Relaxed crystal structures

MgCd2Se3 (Cmc21), relaxed in HSE06:
{"group": "Cmc2_1", "cell": {"a": 12.903, "b": 7.448, "c": 7.006}, "sites": [["Mg", "4a", 0, 0.1643, 0], ["Cd", "8b", 0.1654, 0.3322, 0.4997], ["Se", "8b", 0.1628, 0.3292, 0.8797], ["Se", "4a", 0, 0.1587, 0.3684]]}
